Relaxed structures: ScClI2

The amount of S in ScClI2 was varied, by putting it in place of one I atom in cells of 32 and 8 atoms. In each cell the atoms and the lattice relaxed.

S substituting for I in ScClI2 (C2/m), 6.25% S, relaxed in r2SCAN+D3(BJ):
32
Lattice="5.8427 -5.8954 -6.7612 -5.7985 -5.8346 6.7464 -8.216 -5.8421 -6.5932" pbc="T T T"
I 1.072 -7.94 -8.408
I -5.877 -7.817 -8.311
S -2.517 -9.528 -8.059
Cl -5.568 -11.692 -8.04
Sc -1.379 -7.824 -6.804
Sc -4.631 -13.503 -6.65
Sc -4.485 -9.822 -6.718
Sc -8.148 -15.739 -6.58
Sc -8.17 -7.711 -6.58
Cl -0.305 -5.923 -5.359
Cl -3.698 -11.709 -5.231
Cl -7.254 -5.853 -5.183
I -0.046 -9.79 -5.077
I 3.511 -7.889 -5.093
I -6.977 -9.719 -4.976
I -6.952 -13.715 -4.926
I -3.54 -7.798 -4.9
I -1.2 -3.863 -1.659
I -4.648 -9.758 -1.616
I -1.14 -7.865 -1.646
I -8.138 -7.76 -1.559
I -11.692 -9.657 -1.542
Cl -7.991 -11.679 -1.398
Cl -0.875 -11.73 -1.383
Cl -4.423 -5.902 -1.364
Sc -6.999 -9.924 0.04
Sc -3.464 -7.722 0.047
Sc -3.552 -4.018 0.022
Cl -2.568 -5.848 1.425
I -9.306 -9.687 1.744
I -2.227 -9.712 1.734
I -5.777 -7.895 1.729

S substituting for I in ScClI2 (C2/m), 6.25% S, relaxed in rVV10:
32
Lattice="5.8628 -5.9209 -6.6821 -5.824 -5.8498 6.654 -8.2292 -5.8737 -6.4974" pbc="T T T"
I 1.117 -7.939 -8.329
I -5.883 -7.815 -8.228
Cl -5.604 -11.745 -7.981
S -2.503 -9.589 -8.012
Sc -4.475 -9.868 -6.669
Sc -1.379 -7.879 -6.745
Sc -4.641 -13.553 -6.568
Sc -8.169 -15.809 -6.487
Sc -8.184 -7.748 -6.475
Cl -0.286 -5.963 -5.256
Cl -3.692 -11.755 -5.135
Cl -7.251 -5.884 -5.057
I -0.051 -9.85 -4.972
I 3.506 -7.894 -4.994
I -7 -9.79 -4.875
I -6.986 -13.751 -4.826
I -3.562 -7.814 -4.827
I -1.13 -7.867 -1.663
I -1.185 -3.905 -1.66
I -4.643 -9.817 -1.63
I -8.143 -7.766 -1.567
I -11.706 -9.722 -1.54
Cl -0.905 -11.768 -1.405
Cl -8.027 -11.72 -1.431
Cl -4.452 -5.92 -1.379
Sc -7.018 -9.977 0.038
Sc -3.475 -7.748 0.047
Sc -3.567 -4.034 0.037
Cl -2.557 -5.873 1.448
I -2.256 -9.769 1.746
I -5.819 -7.903 1.734
I -9.349 -9.749 1.757

S substituting for I in ScClI2 (C2/m), 25% S, relaxed in r2SCAN+D3(BJ):
8
Lattice="3.4507 -5.9344 -0.2767 3.3199 5.8555 -0.2507 -2.6353 0.0408 6.384" pbc="T T T"
I 4.526 1.899 1.229
I 4.478 -1.967 1.275
Cl 0.965 -0.072 1.334
Cl 3.134 -0.04 4.424
I -0.287 -1.862 4.658
S -0.493 2.122 4.881
Sc 0.994 -4.154 5.988
Sc 0.589 3.963 6.022

S substituting for I in ScClI2 (C2/m), 25% S, relaxed in rVV10:
8
Lattice="3.4696 -5.9404 -0.279 3.3481 5.8669 -0.247 -2.6522 0.0418 6.3845" pbc="T T T"
I 4.491 -1.944 1.285
I 4.561 1.895 1.258
Cl 0.976 -0.075 1.356
Cl 3.142 -0.032 4.41
I -0.279 -1.833 4.646
S -0.486 2.109 4.867
Sc 1.007 -4.163 5.98
Sc 0.596 3.959 6.018
